Relaxed structures from a DFT study of As on Ge's site at the 30° Shockley partial in Ge (Fd-3m)

They can include metastable forms and reference structures, such as a clean host or a free molecule. Learned potentials proposed many of the starting structures, and made any amorphous part.

Carriers that the clean core traps (Ge576, charge -2), relaxed in r2SCAN:
576
Lattice="21.4749 -19.7064 0.976 20.3655 19.7064 -0.8394 0 0 16.0607" pbc="T T T"
Ge 12.502 6.942 -0.28
Ge 12.515 9.425 -0.334
Ge 28.772 10.251 -0.279
Ge 17.223 6.146 -0.155
Ge 26.494 6.961 -0.193
Ge 26.473 9.41 -0.197
Ge 14.854 10.239 -0.205
Ge 14.884 12.709 -0.184
Ge 21.941 2.86 -0.051
Ge 17.278 3.687 -0.084
Ge 24.244 3.685 -0.083
Ge 24.188 6.139 -0.135
Ge 19.545 6.96 -0.127
Ge 19.527 9.418 -0.14
Ge 21.847 10.234 -0.138
Ge 21.857 12.692 -0.108
Ge 17.224 13.52 -0.116
Ge 24.172 13.512 -0.139
Ge 24.21 15.969 -0.069
Ge 17.288 15.981 -0.033
Ge 19.627 16.809 -0.012
Ge 19.743 -0.417 0.088
Ge 15.198 0.406 0.082
Ge 22.041 0.405 0.061
Ge 12.934 -0.431 0.168
Ge 12.97 -2.901 0.295
Ge 26.887 -2.864 0.254
Ge 29.33 -6.945 0.417
Ge 10.749 -6.303 0.462
Ge 31.665 -6.085 0.529
Ge 10.742 -3.896 0.464
Ge 31.671 -3.59 0.456
Ge 8.413 -7.025 0.586
Ge 6.145 -2.897 0.706
Ge 34.043 -2.836 0.894
Ge 6.203 -0.413 0.878
Ge 3.947 0.427 0.976
Ge 41.297 -0.426 1.112
Ge 39.013 0.416 1.173
Ge 4.23 2.885 1.19
Ge 34.269 -0.386 1.349
Ge 6.596 3.687 1.269
Ge 6.646 6.154 1.361
Ge 34.561 3.767 1.492
Ge 34.584 6.206 1.536
Ge 8.995 6.943 1.579
Ge 11.346 10.273 1.646
Ge 32.257 2.996 1.712
Ge 29.958 7.008 1.669
Ge 29.945 9.447 1.696
Ge 9.6 -0.652 1.801
Ge 11.435 2.809 1.759
Ge 13.753 3.671 1.846
Ge 13.71 6.137 1.754
Ge 27.666 6.153 1.801
Ge 16.038 6.961 1.837
Ge 16.03 9.425 1.815
Ge 25.315 10.226 1.822
Ge 25.317 12.675 1.848
Ge 18.458 2.863 1.946
Ge 25.417 2.865 1.923
Ge 20.769 3.681 1.948
Ge 27.71 3.7 1.852
Ge 20.712 6.137 1.889
Ge 23.025 6.955 1.875
Ge 23.004 9.409 1.864
Ge 18.36 10.239 1.865
Ge 18.379 12.7 1.894
Ge 20.705 13.518 1.91
Ge 30.09 -0.394 2.001
Ge 25.55 0.41 2.009
Ge 20.759 15.977 1.987
Ge 23.081 16.806 1.964
Ge 16.285 -0.42 2.142
Ge 23.25 -0.418 2.055
Ge 18.584 0.409 2.095
Ge 18.764 -16.818 2.187
Ge 21.085 -15.988 2.163
Ge 21.138 -13.529 2.24
Ge 21.066 -3.691 2.203
Ge 16.419 -2.876 2.228
Ge 23.377 -2.872 2.205
Ge 11.749 0.384 2.15
Ge 16.525 -12.689 2.303
Ge 23.463 -12.709 2.256
Ge 16.525 -10.24 2.329
Ge 23.48 -10.248 2.285
Ge 18.836 -9.421 2.286
Ge 25.808 -9.432 2.335
Ge 18.812 -6.966 2.276
Ge 25.798 -6.968 2.313
Ge 14.173 -6.167 2.35
Ge 21.125 -6.147 2.262
Ge 14.128 -3.713 2.299
Ge 28.084 -3.678 2.305
Ge 28.127 -6.143 2.397
Ge 9.584 -3.009 2.439
Ge 30.402 -2.818 2.391
Ge 32.241 0.64 2.35
Ge 30.492 -10.278 2.506
Ge 11.896 -9.462 2.455
Ge 11.883 -7.023 2.482
Ge 32.844 -6.947 2.572
Ge 7.258 -6.219 2.614
Ge 7.28 -3.781 2.659
Ge 35.194 -6.16 2.789
Ge 7.574 0.376 2.802
Ge 35.246 -3.694 2.882
Ge 37.614 -2.895 2.961
Ge 2.833 -0.428 2.978
Ge 0.549 0.415 3.039
Ge 37.898 -0.437 3.174
Ge 35.641 0.401 3.273
Ge 7.798 2.827 3.257
Ge 35.698 2.885 3.445
Ge 10.173 6.08 3.622
Ge 33.429 7.01 3.565
Ge 10.168 3.584 3.694
Ge 31.098 3.882 3.687
Ge 31.093 6.288 3.689
Ge 12.508 6.94 3.734
Ge 12.515 9.425 3.682
Ge 28.79 10.234 3.735
Ge 26.505 6.967 3.819
Ge 26.479 9.417 3.817
Ge 14.852 10.244 3.812
Ge 14.877 12.716 3.837
Ge 14.949 2.855 3.897
Ge 28.868 2.889 3.855
Ge 17.271 3.68 3.934
Ge 24.252 3.683 3.93
Ge 17.216 6.14 3.862
Ge 24.199 6.138 3.878
Ge 19.539 6.957 3.889
Ge 19.526 9.417 3.874
Ge 21.847 10.235 3.876
Ge 21.864 12.694 3.904
Ge 17.217 13.521 3.907
Ge 24.182 13.514 3.874
Ge 24.231 15.973 3.94
Ge 28.903 0.42 3.983
Ge 21.949 2.862 3.962
Ge 17.275 15.982 3.993
Ge 19.612 16.808 4.011
Ge 19.793 -0.414 4.09
Ge 26.638 -0.415 4.069
Ge 15.071 0.403 4.131
Ge 22.091 0.407 4.063
Ge 22.217 -16.82 4.162
Ge 17.633 -15.982 4.22
Ge 24.556 -15.99 4.184
Ge 17.592 -3.696 4.233
Ge 24.557 -3.695 4.235
Ge 19.894 -2.87 4.201
Ge 12.765 -0.458 4.246
Ge 17.671 -13.525 4.289
Ge 24.618 -13.529 4.266
Ge 19.985 -12.704 4.259
Ge 26.957 -12.716 4.335
Ge 19.993 -10.245 4.289
Ge 15.367 -9.424 4.348
Ge 22.312 -9.428 4.291
Ge 15.345 -6.975 4.343
Ge 22.292 -6.969 4.278
Ge 17.65 -6.15 4.286
Ge 24.613 -6.153 4.305
Ge 12.972 -2.904 4.318
Ge 26.871 -2.863 4.274
Ge 13.069 -10.266 4.43
Ge 26.985 -10.245 4.356
Ge 29.335 -6.946 4.431
Ge 29.323 -9.429 4.485
Ge 10.701 -6.174 4.487
Ge 31.673 -6.089 4.54
Ge 10.684 -3.711 4.497
Ge 31.69 -3.597 4.463
Ge 8.409 -7.025 4.603
Ge 6.188 -2.926 4.712
Ge 6.401 -0.461 4.824
Ge 34.079 -2.857 4.891
Ge 4.1 0.407 4.941
Ge 32.312 0.634 4.918
Ge 41.23 -0.427 5.173
Ge 38.944 0.414 5.246
Ge 4.253 2.876 5.194
Ge 34.453 -0.422 5.255
Ge 6.611 3.678 5.265
Ge 6.656 6.149 5.366
Ge 34.585 3.775 5.474
Ge 34.592 6.211 5.546
Ge 32.291 2.986 5.593
Ge 9.001 6.941 5.589
Ge 29.953 7.014 5.736
Ge 29.944 9.45 5.739
Ge 11.345 10.275 5.661
Ge 11.403 2.793 5.789
Ge 13.699 6.125 5.774
Ge 27.66 6.156 5.823
Ge 16.028 9.419 5.829
Ge 25.314 10.223 5.837
Ge 30.261 -0.37 5.907
Ge 25.412 2.867 5.947
Ge 13.734 3.654 5.867
Ge 27.703 3.704 5.861
Ge 20.714 6.138 5.901
Ge 16.031 6.953 5.854
Ge 23.027 6.954 5.885
Ge 23.003 9.408 5.878
Ge 18.359 10.234 5.879
Ge 18.384 12.695 5.906
Ge 25.311 12.671 5.869
Ge 20.71 13.517 5.922
Ge 18.463 2.864 5.958
Ge 20.773 3.682 5.96
Ge 20.768 15.976 5.995
Ge 23.092 16.808 5.97
Ge 16.322 -0.421 6.106
Ge 23.222 -0.419 6.105
Ge 18.612 0.41 6.076
Ge 25.513 0.411 6.075
Ge 18.752 -16.819 6.212
Ge 21.076 -15.987 6.186
Ge 21.062 -3.692 6.221
Ge 16.424 -2.877 6.234
Ge 23.371 -2.873 6.224
Ge 21.132 -13.528 6.259
Ge 16.531 -12.685 6.312
Ge 23.458 -12.704 6.274
Ge 16.527 -10.237 6.344
Ge 23.48 -10.243 6.301
Ge 18.837 -9.42 6.303
Ge 18.81 -6.966 6.296
Ge 25.806 -6.96 6.328
Ge 21.122 -6.148 6.28
Ge 14.135 -3.717 6.319
Ge 28.102 -3.66 6.314
Ge 11.578 0.361 6.274
Ge 11.897 -9.466 6.443
Ge 25.81 -9.426 6.352
Ge 11.887 -7.029 6.445
Ge 14.179 -6.17 6.358
Ge 28.138 -6.131 6.407
Ge 30.434 -2.801 6.391
Ge 30.493 -10.279 6.52
Ge 32.838 -6.946 6.592
Ge 7.25 -6.225 6.636
Ge 9.55 -2.998 6.588
Ge 7.257 -3.789 6.707
Ge 35.185 -6.155 6.815
Ge 35.231 -3.686 6.917
Ge 2.901 -0.425 6.935
Ge 7.389 0.413 6.927
Ge 37.591 -2.886 6.988
Ge 0.616 0.416 7.008
Ge 37.746 -0.417 7.24
Ge 9.529 -0.646 7.264
Ge 7.762 2.848 7.291
Ge 35.443 0.449 7.357
Ge 35.655 2.914 7.47
Ge 10.165 6.084 7.642
Ge 33.432 7.011 7.578
Ge 10.149 3.591 7.717
Ge 31.156 3.697 7.685
Ge 31.14 6.16 7.694
Ge 12.515 9.425 7.696
Ge 12.502 6.942 7.751
Ge 26.493 6.961 7.837
Ge 26.473 9.41 7.833
Ge 14.854 10.239 7.825
Ge 28.773 10.251 7.751
Ge 14.884 12.709 7.846
Ge 29.072 0.447 7.935
Ge 14.964 2.855 7.908
Ge 28.867 2.893 7.863
Ge 17.278 3.687 7.946
Ge 24.244 3.685 7.948
Ge 17.223 6.146 7.876
Ge 24.188 6.139 7.895
Ge 19.545 6.96 7.903
Ge 19.527 9.418 7.89
Ge 21.847 10.234 7.892
Ge 21.857 12.692 7.922
Ge 17.224 13.52 7.915
Ge 24.172 13.512 7.892
Ge 21.941 2.86 7.98
Ge 17.288 15.981 7.997
Ge 24.21 15.97 7.961
Ge 19.627 16.809 8.019
Ge 19.743 -0.417 8.118
Ge 26.764 -0.411 8.05
Ge 15.198 0.406 8.112
Ge 22.041 0.405 8.091
Ge 22.233 -16.819 8.17
Ge 17.613 -15.985 8.241
Ge 24.569 -15.991 8.188
Ge 24.564 -3.688 8.247
Ge 19.885 -2.871 8.219
Ge 12.934 -0.431 8.199
Ge 17.661 -13.526 8.307
Ge 24.625 -13.53 8.274
Ge 19.979 -12.705 8.277
Ge 26.964 -12.723 8.344
Ge 19.993 -10.247 8.305
Ge 22.313 -9.426 8.307
Ge 22.298 -6.966 8.292
Ge 17.638 -6.15 8.303
Ge 24.62 -6.148 8.319
Ge 17.584 -3.694 8.251
Ge 12.97 -2.901 8.325
Ge 26.887 -2.863 8.284
Ge 26.986 -10.25 8.369
Ge 13.051 -10.249 8.446
Ge 15.361 -9.431 8.364
Ge 15.334 -6.98 8.362
Ge 29.33 -6.945 8.447
Ge 29.323 -9.43 8.499
Ge 10.749 -6.303 8.492
Ge 10.742 -3.896 8.494
Ge 31.671 -3.59 8.487
Ge 8.413 -7.025 8.616
Ge 31.665 -6.085 8.559
Ge 6.145 -2.897 8.737
Ge 34.043 -2.836 8.925
Ge 6.203 -0.413 8.909
Ge 3.947 0.427 9.007
Ge 41.297 -0.426 9.142
Ge 39.012 0.416 9.203
Ge 4.23 2.885 9.22
Ge 6.596 3.687 9.3
Ge 34.27 -0.386 9.38
Ge 6.646 6.154 9.392
Ge 34.561 3.767 9.523
Ge 34.584 6.206 9.567
Ge 8.995 6.943 9.609
Ge 32.257 2.996 9.743
Ge 29.958 7.008 9.699
Ge 29.945 9.447 9.726
Ge 11.346 10.273 9.676
Ge 9.6 -0.652 9.831
Ge 11.435 2.809 9.789
Ge 13.71 6.137 9.784
Ge 27.666 6.154 9.831
Ge 16.031 9.425 9.846
Ge 13.753 3.671 9.876
Ge 27.71 3.701 9.882
Ge 20.712 6.137 9.919
Ge 16.038 6.961 9.868
Ge 23.025 6.955 9.905
Ge 23.004 9.409 9.895
Ge 18.36 10.239 9.895
Ge 25.315 10.226 9.852
Ge 18.379 12.7 9.925
Ge 25.317 12.675 9.878
Ge 20.705 13.518 9.941
Ge 30.09 -0.393 10.031
Ge 25.55 0.41 10.039
Ge 18.458 2.863 9.976
Ge 25.417 2.866 9.953
Ge 20.769 3.681 9.978
Ge 20.759 15.977 10.017
Ge 23.081 16.806 9.994
Ge 23.25 -0.418 10.086
Ge 18.584 0.409 10.126
Ge 18.764 -16.818 10.218
Ge 21.085 -15.988 10.194
Ge 21.066 -3.691 10.234
Ge 23.377 -2.872 10.235
Ge 16.285 -0.42 10.172
Ge 11.749 0.384 10.18
Ge 21.138 -13.529 10.271
Ge 16.525 -12.689 10.333
Ge 23.463 -12.709 10.286
Ge 23.48 -10.248 10.316
Ge 18.836 -9.421 10.316
Ge 18.812 -6.966 10.306
Ge 25.799 -6.968 10.344
Ge 21.125 -6.147 10.292
Ge 14.128 -3.713 10.329
Ge 28.084 -3.678 10.335
Ge 16.419 -2.876 10.258
Ge 16.525 -10.24 10.359
Ge 25.808 -9.432 10.365
Ge 14.173 -6.167 10.38
Ge 28.127 -6.143 10.427
Ge 30.402 -2.817 10.421
Ge 32.241 0.64 10.38
Ge 30.492 -10.278 10.536
Ge 11.897 -9.462 10.486
Ge 11.883 -7.023 10.512
Ge 9.584 -3.009 10.469
Ge 32.844 -6.947 10.603
Ge 7.258 -6.22 10.645
Ge 7.28 -3.781 10.69
Ge 35.194 -6.16 10.819
Ge 7.573 0.376 10.832
Ge 35.246 -3.694 10.913
Ge 37.614 -2.894 10.991
Ge 2.833 -0.428 11.009
Ge 0.549 0.415 11.069
Ge 37.898 -0.436 11.205
Ge 35.641 0.401 11.303
Ge 7.798 2.827 11.287
Ge 35.698 2.885 11.475
Ge 33.429 7.01 11.595
Ge 10.168 3.584 11.724
Ge 31.098 3.882 11.717
Ge 10.173 6.08 11.652
Ge 31.093 6.288 11.719
Ge 12.515 9.425 11.713
Ge 12.508 6.94 11.764
Ge 26.505 6.967 11.85
Ge 26.479 9.417 11.847
Ge 14.852 10.244 11.842
Ge 28.79 10.234 11.765
Ge 14.949 2.855 11.927
Ge 28.868 2.889 11.885
Ge 17.216 6.14 11.893
Ge 24.199 6.138 11.908
Ge 19.539 6.957 11.919
Ge 19.526 9.417 11.904
Ge 21.847 10.235 11.906
Ge 14.876 12.716 11.867
Ge 21.864 12.694 11.935
Ge 17.217 13.521 11.937
Ge 24.182 13.513 11.904
Ge 28.903 0.42 12.013
Ge 21.95 2.862 11.993
Ge 17.271 3.68 11.965
Ge 24.252 3.683 11.96
Ge 17.275 15.982 12.024
Ge 24.231 15.972 11.971
Ge 19.612 16.808 12.042
Ge 19.793 -0.414 12.12
Ge 26.638 -0.415 12.099
Ge 22.091 0.408 12.093
Ge 22.218 -16.82 12.192
Ge 24.556 -15.99 12.214
Ge 19.894 -2.87 12.232
Ge 15.071 0.403 12.161
Ge 17.634 -15.982 12.251
Ge 17.671 -13.525 12.32
Ge 24.618 -13.529 12.296
Ge 19.985 -12.704 12.289
Ge 19.993 -10.245 12.319
Ge 22.312 -9.427 12.321
Ge 22.292 -6.969 12.308
Ge 17.65 -6.15 12.316
Ge 24.613 -6.153 12.336
Ge 17.592 -3.696 12.263
Ge 24.557 -3.695 12.265
Ge 12.972 -2.904 12.348
Ge 26.871 -2.863 12.304
Ge 12.765 -0.458 12.277
Ge 26.957 -12.716 12.365
Ge 26.985 -10.245 12.386
Ge 15.367 -9.424 12.378
Ge 15.345 -6.975 12.374
Ge 13.069 -10.266 12.461
Ge 29.323 -9.429 12.515
Ge 29.335 -6.946 12.461
Ge 10.701 -6.174 12.518
Ge 10.684 -3.711 12.527
Ge 31.69 -3.596 12.494
Ge 8.409 -7.026 12.633
Ge 31.673 -6.089 12.57
Ge 6.188 -2.926 12.742
Ge 34.079 -2.856 12.922
Ge 6.401 -0.461 12.855
Ge 32.312 0.634 12.948
Ge 4.099 0.407 12.972
Ge 41.23 -0.427 13.203
Ge 4.253 2.876 13.224
Ge 34.453 -0.422 13.285
Ge 38.944 0.414 13.277
Ge 6.611 3.678 13.295
Ge 6.656 6.149 13.396
Ge 34.585 3.775 13.505
Ge 32.291 2.985 13.623
Ge 34.592 6.211 13.576
Ge 9.001 6.941 13.62
Ge 11.345 10.275 13.692
Ge 11.403 2.792 13.82
Ge 13.699 6.125 13.805
Ge 29.953 7.014 13.767
Ge 29.944 9.45 13.769
Ge 30.261 -0.369 13.937
Ge 13.734 3.653 13.897
Ge 27.703 3.704 13.891
Ge 20.714 6.138 13.931
Ge 27.66 6.156 13.853
Ge 16.031 6.953 13.884
Ge 23.027 6.954 13.915
Ge 16.028 9.419 13.859
Ge 23.003 9.408 13.908
Ge 18.359 10.234 13.91
Ge 25.314 10.223 13.868
Ge 18.384 12.695 13.937
Ge 25.311 12.671 13.899
Ge 18.463 2.864 13.988
Ge 25.412 2.867 13.977
Ge 20.773 3.682 13.99
Ge 20.71 13.517 13.952
Ge 20.768 15.976 14.025
Ge 23.092 16.808 14
Ge 16.322 -0.421 14.136
Ge 23.222 -0.418 14.135
Ge 18.612 0.41 14.107
Ge 25.513 0.411 14.105
Ge 18.752 -16.819 14.242
Ge 21.076 -15.987 14.216
Ge 21.132 -13.528 14.29
Ge 16.531 -12.685 14.343
Ge 23.458 -12.704 14.305
Ge 23.48 -10.243 14.332
Ge 18.837 -9.42 14.334
Ge 18.81 -6.966 14.326
Ge 21.122 -6.147 14.311
Ge 14.135 -3.717 14.35
Ge 21.062 -3.691 14.252
Ge 28.102 -3.66 14.344
Ge 16.425 -2.877 14.264
Ge 23.371 -2.873 14.254
Ge 11.578 0.361 14.304
Ge 16.527 -10.237 14.374
Ge 25.81 -9.426 14.383
Ge 25.806 -6.96 14.358
Ge 14.179 -6.17 14.388
Ge 28.138 -6.131 14.437
Ge 30.434 -2.8 14.422
Ge 11.897 -9.466 14.473
Ge 11.887 -7.029 14.475
Ge 30.493 -10.279 14.55
Ge 32.838 -6.946 14.623
Ge 9.55 -2.998 14.619
Ge 7.25 -6.225 14.666
Ge 7.257 -3.789 14.738
Ge 35.185 -6.155 14.845
Ge 35.231 -3.686 14.947
Ge 37.591 -2.886 15.018
Ge 2.901 -0.425 14.965
Ge 0.615 0.416 15.038
Ge 7.389 0.413 14.957
Ge 9.529 -0.646 15.294
Ge 37.746 -0.417 15.27
Ge 7.762 2.848 15.321
Ge 35.443 0.449 15.387
Ge 35.655 2.914 15.501
Ge 33.432 7.01 15.608
Ge 10.149 3.591 15.748
Ge 31.156 3.697 15.715
Ge 10.165 6.084 15.672
Ge 31.14 6.16 15.724
Ge 14.964 2.855 15.938
Ge 28.867 2.893 15.893
Ge 29.072 0.447 15.966
Ge 26.764 -0.411 16.08
Ge 22.233 -16.819 16.2
Ge 24.569 -15.991 16.218
Ge 19.885 -2.871 16.249
Ge 17.613 -15.985 16.272
Ge 17.661 -13.526 16.338
Ge 24.625 -13.53 16.304
Ge 19.979 -12.705 16.307
Ge 19.993 -10.246 16.335
Ge 22.313 -9.426 16.337
Ge 22.298 -6.966 16.323
Ge 17.638 -6.15 16.334
Ge 24.62 -6.148 16.349
Ge 17.584 -3.694 16.281
Ge 24.565 -3.688 16.277
Ge 26.964 -12.723 16.375
Ge 26.987 -10.25 16.399
Ge 15.361 -9.431 16.394
Ge 15.334 -6.98 16.392
Ge 13.051 -10.249 16.477
Ge 29.323 -9.43 16.529
